Relaxed structures from a DFT study of the As vacancy at the coherent twin boundary on (111) in InAs (F-43m)

They can include metastable forms and reference structures, such as a clean host or a free molecule. Learned potentials proposed many of the starting structures, and made any amorphous part.

A guest at one site (As119In120, charge +1), relaxed in r2SCAN:
239
Lattice="12.9594 -7.4821 0 0 14.9643 0 0 0 35.287" pbc="T T T"
In 12.94 -7.471 -0.003
In 4.291 0.017 0.012
In 6.436 3.744 0.028
In 2.141 3.753 -0.003
In 2.135 11.26 0.028
As 6.45 -3.723 2.634
As 10.777 -3.728 2.644
As 8.609 0.017 2.634
As 12.935 0.021 2.632
As 10.765 3.751 2.634
As 4.294 7.507 2.634
As 8.61 7.493 2.632
As 4.286 0.02 2.673
As 6.405 3.736 2.691
As 2.13 3.76 2.65
As 12.928 7.498 2.65
As 2.128 11.291 2.691
In 12.94 -4.976 3.525
In 6.455 -1.232 3.518
In 10.773 -1.227 3.5
In 8.601 2.511 3.509
In 12.932 2.514 3.507
In 10.766 6.244 3.509
In 2.136 6.26 3.509
In 6.45 6.25 3.507
In 4.286 10.002 3.509
In 8.609 9.99 3.5
In 2.123 -1.17 3.613
In 4.236 2.488 3.612
As 10.765 -1.216 6.146
As 8.596 9.991 6.146
As 12.909 -4.959 6.175
As 6.446 -1.228 6.169
As 8.588 2.514 6.16
As 12.928 2.505 6.156
As 2.143 6.25 6.154
As 10.779 6.242 6.153
As 6.455 6.258 6.156
As 4.277 10.011 6.159
As 2.113 -1.074 6.304
As 4.147 2.449 6.303
In 8.616 -2.48 7.024
In 12.925 -2.455 7.026
In 4.256 -2.449 7.009
In 6.409 1.281 7.009
In 10.758 1.27 7.029
In 4.308 4.981 7.003
In 8.617 5.009 7.03
In 2.132 8.739 7.03
In 10.749 8.74 7.026
In 6.44 8.755 7.029
In 0.001 12.485 7.003
In 1.946 1.372 7.534
As 10.882 -6.228 9.672
As 4.374 -2.507 9.676
As 8.652 -2.501 9.683
As 6.518 1.208 9.676
As 10.816 1.199 9.686
As 0.035 4.914 9.672
As 8.646 4.975 9.691
As 12.891 4.96 9.673
As 4.311 5.061 9.673
As 2.175 8.73 9.691
As 6.53 8.739 9.686
In 0.365 2.285 10.185
In 8.713 -4.99 10.573
In 6.517 -1.268 10.629
In 10.838 -1.31 10.573
In 8.691 2.485 10.589
In 2.114 6.242 10.591
In 6.515 6.257 10.589
In 10.77 6.272 10.592
In 0 9.935 10.589
In 4.354 9.937 10.59
In 4.677 2.715 10.71
In 2.147 13.294 10.711
As 0.1 2.436 12.952
As 8.688 -5.015 13.209
As 10.847 -1.275 13.21
As 8.671 2.472 13.227
As 2.182 6.223 13.226
As 6.503 6.223 13.228
As 10.821 6.222 13.227
As 0.022 9.962 13.228
As 4.355 9.96 13.228
As 6.539 -1.281 13.251
As 2.182 -1.247 13.27
As 4.331 2.475 13.27
In 10.909 -3.804 13.993
In 12.958 -7.436 14.075
In 4.389 -0.04 14.115
In 8.7 -0.022 14.119
In 2.119 3.719 14.075
In 6.53 3.737 14.13
In 10.826 3.732 14.117
In 0.028 7.467 14.117
In 4.34 7.463 14.117
In 8.666 7.465 14.117
In 2.188 11.181 14.131
In 6.529 11.181 14.119
As 10.857 -3.774 16.663
As 0.022 -0.002 16.719
As 2.173 3.723 16.719
As 6.512 -3.761 16.754
As 4.339 -0.011 16.75
As 8.673 -0.018 16.754
As 6.5 3.724 16.763
As 10.819 3.73 16.754
As 0.02 7.469 16.755
As 4.339 7.471 16.754
As 8.661 7.472 16.756
As 2.185 11.214 16.763
In 10.826 -6.24 17.624
In 4.353 -2.507 17.637
In 8.698 -2.528 17.597
In 2.173 1.239 17.628
In 6.507 1.224 17.637
In 10.825 1.237 17.645
In 0.017 4.967 17.624
In 4.328 4.973 17.623
In 8.662 4.98 17.643
In 2.177 8.713 17.643
In 6.5 8.711 17.645
In 0.017 12.471 17.623
As 8.668 -2.511 20.247
As 10.816 -6.241 20.266
As 4.337 -2.503 20.277
As 2.173 1.239 20.269
As 6.496 1.236 20.277
As 10.814 1.239 20.284
As 0.013 4.976 20.267
As 4.329 4.976 20.266
As 8.651 4.98 20.282
As 2.173 8.722 20.282
As 6.493 8.72 20.284
As 0.015 12.468 20.266
In 6.507 -1.264 21.148
In 8.656 -4.996 21.158
In 2.174 -1.254 21.158
In 10.814 -1.259 21.158
In 0.013 2.485 21.16
In 4.332 2.484 21.158
In 8.653 2.485 21.165
In 2.17 6.224 21.157
In 6.486 6.224 21.161
In 10.813 6.23 21.157
In 0.012 9.975 21.161
In 4.333 9.968 21.165
As 8.646 -4.991 23.8
As 6.49 -1.254 23.793
As 10.805 -1.252 23.8
As 2.165 -1.25 23.801
As 0.006 2.49 23.802
As 4.324 2.49 23.801
As 8.644 2.49 23.806
As 2.164 6.231 23.8
As 6.481 6.23 23.803
As 10.805 6.233 23.8
As 0.004 9.976 23.803
As 4.325 9.973 23.806
In 6.485 -3.744 24.692
In 10.804 -3.745 24.691
In 4.327 -0.006 24.685
In 8.644 -0.005 24.692
In 2.163 3.738 24.693
In 6.482 3.737 24.692
In 10.802 3.74 24.693
In 0.004 7.48 24.689
In 4.321 7.479 24.693
In 8.642 7.478 24.689
In 2.163 11.222 24.692
In 0.003 14.961 24.693
As 6.476 -3.738 27.346
As 10.796 -3.74 27.344
As 4.316 0.002 27.341
As 8.635 0.001 27.346
As 12.956 0.003 27.344
As 2.155 3.746 27.348
As 6.474 3.743 27.346
As 10.793 3.743 27.347
As 4.315 7.486 27.347
As 8.635 7.483 27.344
As 12.953 7.483 27.348
As 2.155 11.227 27.346
In 8.636 -4.986 28.225
In 12.955 -4.986 28.227
In 2.156 -1.243 28.226
In 6.474 -1.244 28.23
In 10.796 -1.245 28.225
In 4.314 2.496 28.226
In 8.633 2.496 28.228
In 12.955 2.497 28.227
In 2.155 6.241 28.233
In 6.475 6.238 28.227
In 10.792 6.236 28.233
In 4.315 9.981 28.228
As 8.628 -4.982 30.871
As 12.946 -4.981 30.873
As 2.145 -1.239 30.873
As 6.464 -1.239 30.878
As 10.788 -1.241 30.871
As 4.304 2.502 30.873
As 8.622 2.499 30.875
As 12.945 2.502 30.873
As 6.465 6.243 30.873
As 10.779 6.238 30.881
As 2.147 6.25 30.881
As 4.306 9.988 30.875
In 8.627 -2.487 31.75
In 10.784 1.254 31.748
In 6.466 8.739 31.748
In 10.787 -6.229 31.754
In 4.302 -2.482 31.759
In 12.948 -2.486 31.754
In 2.146 1.255 31.755
In 6.461 1.256 31.759
In 4.306 4.996 31.754
In 8.617 4.99 31.763
In 12.945 4.996 31.754
In 2.146 8.748 31.763
As 10.78 -6.225 34.403
As 4.295 -2.475 34.411
As 8.622 -2.484 34.398
As 12.941 -2.482 34.403
As 2.138 1.26 34.405
As 6.45 1.259 34.411
As 10.777 1.257 34.396
As 4.296 5.003 34.405
As 8.598 4.989 34.416
As 12.934 5 34.405
As 6.459 8.744 34.396
As 2.139 8.764 34.416
In 6.458 -3.726 35.272
In 10.781 -3.73 35.281
In 8.616 0.012 35.272
In 12.941 0.016 35.271
In 10.771 3.751 35.273
In 4.297 7.502 35.273
In 8.617 7.491 35.271

A guest at one site (As119In120, charge +1), relaxed in r2SCAN:
239
Lattice="12.9594 -7.4821 0 0 14.9643 0 0 0 35.287" pbc="T T T"
In 10.807 -3.76 0.006
In 10.793 3.722 0.006
In 2.151 11.215 -0.003
In 6.489 11.215 -0.003
As 4.32 -0.083 2.629
As 8.649 -0.01 2.638
As 12.958 -0.008 2.644
As 2.116 3.752 2.639
As 6.524 3.752 2.639
As 4.32 7.505 2.606
As 8.642 7.474 2.644
As 12.95 7.472 2.638
As 2.151 11.214 2.646
As 6.488 11.214 2.646
As 10.819 -3.763 2.659
As 10.78 3.719 2.659
In 4.32 2.464 3.105
In 10.801 -1.265 3.525
In 12.952 2.486 3.535
In 10.799 6.217 3.525
In 2.185 6.262 3.494
In 6.456 6.262 3.494
In 4.32 9.988 3.526
In 8.648 9.969 3.535
In 12.952 -5.025 3.589
In 6.518 -1.267 3.552
In 8.647 2.457 3.589
In 2.123 13.697 3.552
As 2.114 6.237 6.144
As 6.527 6.238 6.144
As 8.715 -4.971 6.179
As 10.807 -1.253 6.166
As 2.195 -1.204 6.18
As 6.446 -1.204 6.181
As 0.244 2.424 6.215
As 8.397 2.424 6.216
As 12.885 2.508 6.178
As 10.793 6.229 6.165
As 4.32 9.929 6.164
In 2.682 1.321 7.002
In 5.959 1.321 7.002
In 4.321 12.428 7.011
In 10.922 -6.235 7.057
In 12.946 -2.558 7.059
In 8.626 -2.455 7.06
In 10.678 1.247 7.057
In 8.654 4.924 7.059
In 2.108 8.756 7.06
In 6.533 8.757 7.06
In 0.015 12.507 7.06
In 4.321 5.379 7.226
As 10.822 -6.223 9.703
As 8.627 -2.478 9.706
As 12.949 -2.484 9.705
As 2.196 1.259 9.652
As 6.445 1.259 9.652
As 10.778 1.259 9.704
As 8.651 4.998 9.705
As 2.153 8.735 9.707
As 6.487 8.736 9.706
As 0.014 12.486 9.706
As 4.32 12.459 9.671
As 4.32 4.966 9.788
In 8.653 -4.976 10.58
In 2.186 -1.232 10.565
In 6.454 -1.232 10.565
In 10.785 -1.235 10.589
In 0.032 2.501 10.569
In 8.609 2.501 10.569
In 12.947 2.506 10.581
In 2.133 6.249 10.606
In 6.507 6.249 10.606
In 10.814 6.247 10.589
In 4.32 9.983 10.587
In 4.32 2.424 10.668
As 8.644 -4.979 13.221
As 2.167 -1.235 13.211
As 6.473 -1.235 13.211
As 10.799 -1.24 13.228
As 0.011 2.493 13.214
As 8.629 2.493 13.214
As 12.956 2.503 13.221
As 2.157 6.244 13.242
As 6.484 6.244 13.241
As 10.801 6.242 13.228
As 4.32 9.982 13.225
As 4.32 2.512 13.286
In 6.481 -3.729 14.1
In 10.809 -3.738 14.1
In 0.007 0.002 14.107
In 4.32 0 14.125
In 8.633 0.002 14.107
In 12.953 0.013 14.115
In 10.791 3.744 14.101
In 2.146 3.752 14.131
In 6.494 3.752 14.131
In 4.32 7.492 14.117
In 8.647 7.495 14.115
In 2.159 11.235 14.1
As 6.48 -3.736 16.745
As 10.803 -3.738 16.745
As 0.002 0.003 16.749
As 8.638 0.003 16.75
As 10.796 3.744 16.745
As 2.16 11.228 16.745
As 4.32 0.002 16.763
As 12.957 0.006 16.756
As 2.156 3.747 16.768
As 6.484 3.748 16.768
As 4.32 7.487 16.757
As 8.642 7.488 16.756
In 10.803 -6.23 17.634
In 4.32 -2.495 17.636
In 8.641 -2.492 17.629
In 12.954 -2.488 17.642
In 2.158 1.249 17.64
In 6.481 1.249 17.64
In 10.796 1.252 17.634
In 4.32 4.994 17.641
In 8.644 4.995 17.642
In 12.958 4.99 17.629
In 2.158 8.736 17.634
In 6.481 8.736 17.634
As 10.801 -6.233 20.278
As 4.32 -2.495 20.28
As 8.64 -2.494 20.275
As 12.957 -2.491 20.284
As 2.159 1.248 20.283
As 6.48 1.248 20.283
As 10.798 1.249 20.278
As 4.32 4.99 20.284
As 8.642 4.991 20.284
As 2.159 8.731 20.278
As 6.48 8.732 20.278
As 0 12.471 20.275
In 8.64 -4.987 21.158
In 6.48 -1.248 21.158
In 10.796 -1.245 21.16
In -0.001 2.495 21.161
In 4.319 2.494 21.162
In 8.639 2.495 21.161
In 12.958 2.495 21.158
In 2.158 6.237 21.16
In 6.48 6.237 21.16
In 10.802 6.237 21.16
In 4.319 9.976 21.161
In 2.159 13.716 21.158
As 6.48 -1.249 23.804
As 10.797 -1.248 23.805
As -0.001 2.492 23.806
As 4.319 2.491 23.807
As 8.639 2.492 23.806
As 2.159 6.234 23.805
As 6.48 6.234 23.805
As 10.801 6.234 23.805
As -0.001 9.975 23.804
As 4.319 9.974 23.805
As 8.64 9.975 23.804
As 2.159 13.715 23.804
In 10.799 -3.743 24.688
In 4.319 -0.004 24.689
In 8.638 -0.002 24.69
In 12.957 -0.002 24.688
In 2.159 3.739 24.688
In 6.479 3.739 24.688
In 10.799 3.74 24.688
In 4.319 7.479 24.689
In 8.64 7.48 24.688
In 2.159 11.221 24.688
In 6.479 11.221 24.688
In 0 14.962 24.69
As 10.8 -3.745 27.345
As 4.32 -0.007 27.346
As 8.639 -0.005 27.347
As 2.16 3.737 27.345
As 6.48 3.737 27.345
As 10.799 3.738 27.345
As -0.001 7.478 27.345
As 4.32 7.477 27.345
As 8.64 7.478 27.345
As 2.159 11.219 27.344
As 6.48 11.219 27.344
As 0 14.96 27.347
In 6.481 -1.253 28.224
In 10.8 -1.251 28.222
In 0 2.49 28.221
In 4.32 2.488 28.217
In 8.64 2.49 28.221
In 2.159 6.231 28.22
In 6.481 6.231 28.22
In 10.8 6.231 28.222
In -0.001 9.973 28.219
In 4.32 9.972 28.219
In 8.641 9.973 28.219
In 2.159 13.711 28.224
As 12.958 -4.996 30.871
As 6.482 -1.257 30.875
As 10.799 -1.254 30.872
As 4.32 2.484 30.867
As 8.64 2.487 30.871
As 12.957 2.489 30.868
As 2.159 6.229 30.869
As 6.48 6.229 30.869
As 10.8 6.228 30.872
As 4.32 9.968 30.868
As 8.642 9.971 30.868
As 2.157 13.707 30.874
In 2.159 1.239 31.741
In 6.48 1.239 31.741
In 10.801 1.24 31.747
In 0 4.981 31.743
In 4.32 4.979 31.735
In 8.64 4.981 31.744
In 2.157 8.725 31.741
In 6.483 8.725 31.741
In 10.798 8.722 31.747
In 4.32 12.461 31.743
In 8.643 -2.503 31.754
In 12.956 4.979 31.754
As 8.65 -2.508 34.407
As 12.951 -2.497 34.399
As 2.156 1.233 34.396
As 6.484 1.233 34.396
As 10.801 1.236 34.398
As 4.32 4.98 34.39
As 8.648 4.985 34.399
As 12.949 4.975 34.407
As 2.155 8.726 34.391
As 6.485 8.726 34.391
As 10.798 8.719 34.398
As 4.32 12.444 34.397
In 4.32 -0.023 35.241
In 2.153 3.735 35.244
In 6.487 3.735 35.244
In 4.32 7.482 35.244
In 8.646 -0.013 35.278
In 0.003 7.479 35.281
In 8.637 7.479 35.281
In 12.953 7.469 35.277

A guest at one site (As119In120, charge +1), relaxed in r2SCAN:
239
Lattice="12.9594 -7.4821 0 0 14.9643 0 0 0 35.287" pbc="T T T"
In 6.465 -3.723 0.001
In 8.624 0.009 -0.003
In 10.777 3.745 0.001
As 12.937 -7.47 2.64
As 10.782 -3.731 2.643
As 4.297 0.011 2.643
As 8.618 0.013 2.648
As 12.943 0.01 2.643
As 2.137 3.754 2.641
As 6.459 3.755 2.643
As 4.298 7.497 2.64
As 8.611 7.495 2.644
As 2.135 11.242 2.644
As 6.457 -3.708 2.653
As 10.759 3.745 2.653
In 8.614 -4.97 3.512
In 12.942 -4.979 3.526
In 2.136 -1.227 3.529
In 10.781 -1.236 3.517
In 4.299 2.507 3.507
In 12.932 2.508 3.512
In 2.144 6.247 3.526
In 6.451 6.247 3.529
In 10.774 6.246 3.509
In 4.298 9.994 3.509
In 6.458 -1.212 3.551
In 8.599 2.497 3.551
As 8.606 -4.963 6.16
As 12.938 -4.974 6.178
As 2.135 -1.217 6.183
As 6.449 -1.187 6.212
As 10.774 -1.232 6.165
As 4.282 2.517 6.158
As 8.572 2.492 6.212
As 12.922 2.511 6.16
As 2.137 6.247 6.178
As 6.441 6.242 6.183
As 10.77 6.25 6.156
As 4.293 9.995 6.156
In 4.297 -2.478 7.041
In 8.608 -2.468 7.044
In 10.762 1.263 7.044
In 8.616 5.002 7.041
In 12.932 5.007 7.037
In 6.451 8.745 7.036
In 10.766 8.746 7.027
In 2.13 8.751 7.027
In 12.931 -2.476 7.056
In 2.146 1.281 7.08
In 4.285 4.984 7.08
In 6.388 1.301 7.169
As 4.303 -2.484 9.701
As 8.605 -2.456 9.704
As 12.954 -2.49 9.71
As 10.749 1.259 9.704
As 8.623 4.998 9.7
As 12.932 5.014 9.697
As 6.444 8.741 9.697
As 10.743 8.745 9.682
As 2.119 8.771 9.682
As 2.159 1.297 9.751
As 4.278 4.965 9.752
As 6.27 1.369 9.878
In 2.146 -1.219 10.529
In 6.441 -1.183 10.54
In 8.565 2.496 10.541
In 6.449 6.234 10.529
In 8.596 -4.962 10.561
In 12.904 -5.006 10.565
In 10.792 -1.243 10.559
In 12.914 2.518 10.561
In 2.148 6.292 10.565
In 10.774 6.259 10.571
In 4.286 9.987 10.571
In 4.1 2.621 11.058
As 8.688 -4.98 13.209
As 6.534 -1.268 13.201
As 10.809 -1.253 13.209
As 0.075 2.505 13.202
As 8.685 2.459 13.201
As 2.188 6.165 13.201
As 10.812 6.226 13.219
As 6.474 6.298 13.192
As 0.017 9.93 13.209
As 4.335 9.97 13.219
As 2.102 13.691 13.192
In 2.518 3.535 13.703
In 12.941 -7.444 14.116
In 10.867 -3.74 14.101
In 10.856 3.735 14.116
In 0.033 7.423 14.101
In 4.278 7.479 14.115
In 8.676 7.501 14.11
In 2.162 11.181 14.11
In 6.513 11.179 14.116
In 4.314 -0.428 14.245
In 8.674 -0.019 14.153
In 6.845 3.959 14.244
As 2.26 3.683 16.472
As 10.845 -3.768 16.738
As 0.046 7.455 16.738
As 6.514 -3.759 16.755
As 4.341 0.001 16.801
As 8.697 -0.034 16.776
As 6.49 3.722 16.8
As 10.831 3.72 16.755
As 4.343 7.469 16.751
As 8.661 7.469 16.751
As 2.181 11.211 16.751
As 0.022 14.95 16.752
In 0.108 4.925 17.517
In 8.687 -2.535 17.647
In 6.55 1.206 17.644
In 10.858 1.225 17.647
In 2.156 1.295 17.601
In 4.276 4.966 17.601
In 2.188 8.715 17.641
In 6.5 8.709 17.644
In 10.825 8.711 17.641
In 0.027 12.461 17.644
In 8.69 4.985 17.658
In 4.347 12.427 17.658
As 2.181 1.246 20.245
As 0.057 4.955 20.188
As 4.331 4.969 20.245
As 10.82 -6.246 20.28
As 4.344 -2.504 20.29
As 8.671 -2.514 20.282
As 6.499 1.235 20.279
As 10.832 1.229 20.282
As 8.66 4.971 20.29
As 2.18 8.716 20.28
As 6.499 8.717 20.281
As 0.019 12.459 20.282
In 10.858 -1.282 21.123
In 2.176 -1.246 21.149
In 0.025 2.489 21.149
In 2.176 6.214 21.149
In 6.486 6.219 21.149
In 6.512 -1.261 21.165
In 4.332 2.486 21.156
In 8.667 2.471 21.164
In 10.821 6.227 21.169
In 0.025 9.966 21.171
In 4.336 9.959 21.169
In 8.66 9.958 21.171
As 6.496 -1.256 23.802
As 10.828 -1.264 23.772
As 2.174 -1.249 23.792
As 0.016 2.488 23.791
As 4.333 2.486 23.795
As 8.655 2.483 23.802
As 2.172 6.223 23.791
As 6.488 6.222 23.792
As 10.811 6.226 23.806
As 0.015 9.968 23.808
As 4.332 9.969 23.806
As 8.653 9.966 23.808
In 10.816 -3.749 24.689
In 0.013 -0.005 24.688
In 4.333 -0.007 24.69
In 8.666 -0.017 24.678
In 2.172 3.733 24.69
In 6.491 3.73 24.69
In 10.813 3.732 24.694
In 0.014 7.47 24.689
In 4.329 7.471 24.688
In 8.646 7.471 24.691
In 2.172 11.221 24.691
In 6.493 11.214 24.694
As 6.484 -3.744 27.345
As 10.805 -3.744 27.341
As 0.005 -0.002 27.34
As 4.325 -0.004 27.342
As 8.65 -0.006 27.333
As 2.165 3.738 27.342
As 6.485 3.737 27.342
As 10.804 3.738 27.345
As 0.005 7.478 27.341
As 4.323 7.478 27.34
As 8.642 7.478 27.343
As 2.164 11.223 27.343
In 8.645 -4.991 28.225
In 10.805 -1.251 28.227
In 2.164 -1.248 28.228
In 6.488 -1.248 28.223
In 0.005 2.492 28.226
In 4.324 2.491 28.226
In 8.644 2.488 28.223
In 2.164 6.232 28.226
In 6.482 6.232 28.228
In 10.804 6.234 28.225
In 0.005 9.973 28.225
In 4.323 9.973 28.225
As 8.635 -4.985 30.87
As 12.954 -4.987 30.871
As 6.476 -1.244 30.868
As 10.795 -1.245 30.871
As 4.315 2.496 30.87
As 8.635 2.495 30.868
As 12.954 2.495 30.87
As 2.156 6.238 30.871
As 6.474 6.239 30.873
As 10.795 6.238 30.87
As 4.315 9.978 30.87
As 2.153 13.719 30.873
In 4.315 -2.491 31.75
In 8.634 4.99 31.75
In 10.794 -6.232 31.754
In 8.634 -2.491 31.754
In 12.955 -2.492 31.751
In 2.155 1.25 31.753
In 6.475 1.25 31.753
In 10.794 1.25 31.754
In 4.315 4.991 31.753
In 12.952 4.989 31.755
In 2.154 8.733 31.754
In 6.475 8.735 31.755
As 4.305 -2.486 34.397
As 8.628 -2.485 34.402
As 12.946 -2.487 34.398
As 2.147 1.254 34.4
As 6.466 1.255 34.4
As 10.786 1.253 34.402
As 4.307 4.995 34.4
As 8.625 4.997 34.397
As 12.939 4.993 34.404
As 2.147 8.739 34.401
As 6.465 8.744 34.404
As 10.784 8.735 34.401
In 12.946 -7.475 35.278
In 10.788 -3.734 35.281
In 4.307 0.007 35.28
In 12.948 0.007 35.281
In 2.146 3.75 35.279
In 6.468 3.75 35.28
In 4.307 7.491 35.278
In 8.622 7.491 35.281
In 2.144 11.235 35.281

A guest at one site (As119In120, charge +1), relaxed in r2SCAN:
239
Lattice="12.9594 -7.4821 0 0 14.9643 0 0 0 35.287" pbc="T T T"
In 8.632 -0.007 0.006
In 6.479 3.723 0.001
In 10.764 3.72 0.029
In 0.001 7.498 0.005
In 4.329 7.475 0.007
In 2.197 11.202 0.029
In 6.481 11.205 0.001
In 4.326 -0.037 0.063
In 8.634 7.445 0.062
As 6.487 -3.746 2.643
As 10.745 -3.732 2.617
As 8.565 0.017 2.65
As 6.474 3.736 2.642
As 2.217 3.751 2.617
As 0 7.444 2.646
As 4.395 7.502 2.65
As 4.074 -0.071 2.69
As 10.837 3.783 2.658
As 8.887 7.41 2.69
As 2.123 11.265 2.659
In 6.359 -1.243 3.524
In 10.747 -1.213 3.53
In 4.338 2.425 3.53
In 8.656 2.531 3.528
In 6.601 6.239 3.523
In 2.214 6.271 3.53
In 11.328 6.308 3.467
In 0 9.94 3.504
In 8.623 9.907 3.529
In 4.305 10.015 3.528
In 1.634 13.79 3.468
In 0.001 2.918 3.686
As 10.845 6.24 6.11
As 2.116 13.722 6.11
As 8.636 -4.979 6.164
As 6.463 -1.233 6.16
As 10.792 -1.238 6.167
As 0.001 2.482 6.234
As 4.326 2.503 6.165
As 8.651 2.499 6.164
As 2.169 6.244 6.167
As 6.499 6.249 6.16
As 0.001 10 6.155
As 4.311 9.981 6.165
In 4.292 -2.479 7.016
In 8.626 -2.484 7.049
In 4.335 4.999 7.049
In 8.67 5.003 7.015
In 2.197 1.216 7.059
In 6.486 1.26 7.057
In 10.818 1.264 7.055
In 0.001 5.023 7.073
In 2.144 8.746 7.055
In 6.477 8.742 7.056
In 10.765 8.698 7.059
In 0.001 12.489 7.105
As 10.798 -6.234 9.706
As 4.307 -2.481 9.676
As 8.633 -2.489 9.699
As 2.162 1.248 9.706
As 6.485 1.255 9.704
As 10.801 1.251 9.703
As 0 4.995 9.716
As 4.328 4.993 9.699
As 8.654 5.001 9.676
As 2.159 8.733 9.704
As 6.475 8.737 9.703
As 0 12.466 9.741
In 8.636 -4.983 10.585
In 2.161 -1.244 10.599
In 6.468 -1.243 10.576
In 10.79 -1.241 10.587
In 0 2.494 10.585
In 4.324 2.499 10.585
In 8.645 2.509 10.578
In 2.17 6.241 10.587
In 6.491 6.239 10.576
In 10.799 6.238 10.599
In 0 9.968 10.602
In 4.315 9.992 10.578
As 8.639 -4.985 13.226
As 2.163 -1.243 13.237
As 6.477 -1.244 13.219
As 10.799 -1.246 13.227
As 0.001 2.496 13.226
As 4.322 2.497 13.226
As 8.641 2.501 13.22
As 2.161 6.237 13.228
As 6.483 6.238 13.219
As 10.798 6.239 13.237
As 0.001 9.975 13.24
As 4.32 9.983 13.22
In 6.479 -3.737 14.107
In 10.799 -3.74 14.109
In 0 0.003 14.113
In 4.323 0.004 14.112
In 8.637 0.004 14.101
In 2.161 3.742 14.109
In 6.481 3.745 14.107
In 10.798 3.742 14.114
In 0 7.48 14.113
In 4.323 7.487 14.101
In 8.637 7.486 14.112
In 2.162 11.225 14.113
As 8.639 0.001 16.747
As 4.321 7.483 16.747
As 6.48 -3.74 16.751
As 10.8 -3.741 16.753
As 0 0.001 16.756
As 4.322 0.001 16.755
As 2.16 3.741 16.753
As 6.48 3.742 16.751
As 10.799 3.741 16.756
As 0 7.48 16.756
As 8.638 7.484 16.755
As 2.161 11.223 16.756
In 10.799 -6.235 17.635
In 4.32 -2.494 17.634
In 8.639 -2.493 17.63
In 2.161 1.247 17.635
In 6.481 1.248 17.633
In 10.798 1.245 17.633
In 0 4.986 17.635
In 4.32 4.989 17.63
In 8.639 4.989 17.634
In 2.161 8.728 17.633
In 6.478 8.73 17.634
In 0 12.47 17.635
As 8.639 -2.496 20.277
As 2.16 1.245 20.281
As 6.481 1.245 20.279
As 10.799 1.244 20.279
As 0 4.985 20.281
As 4.32 4.986 20.277
As 8.639 4.986 20.28
As 2.16 8.726 20.279
As 6.479 8.727 20.28
As 10.799 8.727 20.281
As 0 12.468 20.281
As 4.32 12.468 20.28
In 10.799 -1.25 21.157
In 6.48 -1.25 21.157
In 0 2.491 21.158
In 4.32 2.492 21.156
In 8.64 2.492 21.158
In 2.16 6.232 21.157
In 6.479 6.233 21.157
In 10.799 6.232 21.158
In 0 9.973 21.158
In 4.319 9.974 21.158
In 8.638 9.974 21.156
In 2.16 13.714 21.158
As 6.479 -1.252 23.805
As 10.798 -1.252 23.804
As 0 2.489 23.805
As 4.32 2.489 23.804
As 8.639 2.49 23.805
As 2.16 6.23 23.804
As 6.48 6.23 23.805
As 10.799 6.229 23.806
As 0 9.972 23.805
As 4.32 9.972 23.805
As 8.638 9.972 23.804
As 2.16 13.711 23.806
In 10.798 -3.747 24.685
In 4.319 -0.005 24.686
In 8.638 -0.004 24.685
In 2.16 3.735 24.685
In 6.479 3.736 24.688
In 10.798 3.735 24.689
In -0.001 7.477 24.684
In 4.32 7.478 24.685
In 8.639 7.477 24.686
In 2.16 11.217 24.689
In 6.479 11.218 24.688
In -0.001 14.958 24.684
As 10.799 -3.747 27.345
As 4.321 -0.007 27.346
As 8.638 -0.005 27.343
As 2.161 3.735 27.345
As 6.48 3.735 27.348
As 10.797 3.731 27.35
As 0 7.474 27.343
As 4.322 7.477 27.343
As 8.639 7.475 27.346
As 2.163 11.213 27.35
As 6.479 11.217 27.348
As 0 14.955 27.344
In 6.482 -1.253 28.222
In 10.797 -1.251 28.216
In 0.001 2.486 28.211
In 4.32 2.487 28.218
In 8.637 2.485 28.229
In 2.164 6.231 28.216
In 6.479 6.229 28.222
In 10.799 6.227 28.216
In 0.001 9.967 28.217
In 4.324 9.967 28.229
In 8.64 9.969 28.218
In 2.161 13.71 28.216
As 6.48 -1.257 30.872
As 10.794 -1.25 30.865
As 0 2.488 30.865
As 4.328 2.491 30.872
As 8.63 2.481 30.881
As 2.165 6.232 30.865
As 6.48 6.225 30.872
As 10.795 6.222 30.87
As 0 9.951 30.87
As 4.33 9.963 30.881
As 8.632 9.973 30.872
As 2.164 13.704 30.87
In 2.167 1.241 31.718
In 0 4.99 31.72
In 10.793 8.723 31.718
In 0.001 12.448 31.715
In 8.642 -2.497 31.753
In 6.473 1.228 31.767
In 10.792 1.24 31.757
In 4.319 4.985 31.753
In 8.634 4.975 31.752
In 2.169 8.722 31.757
In 6.488 8.71 31.767
In 4.326 12.457 31.753
As 8.636 -2.502 34.403
As 6.459 1.226 34.419
As 10.791 1.239 34.407
As 2.203 1.259 34.4
As 0 5.015 34.37
As 4.324 4.98 34.403
As 8.632 4.978 34.4
As 2.168 8.721 34.407
As 6.5 8.708 34.419
As 10.756 8.741 34.4
As 0 12.387 34.39
As 4.328 12.46 34.4
In 0 14.933 34.867
In 10.823 -3.711 35.253
In 2.138 3.771 35.253
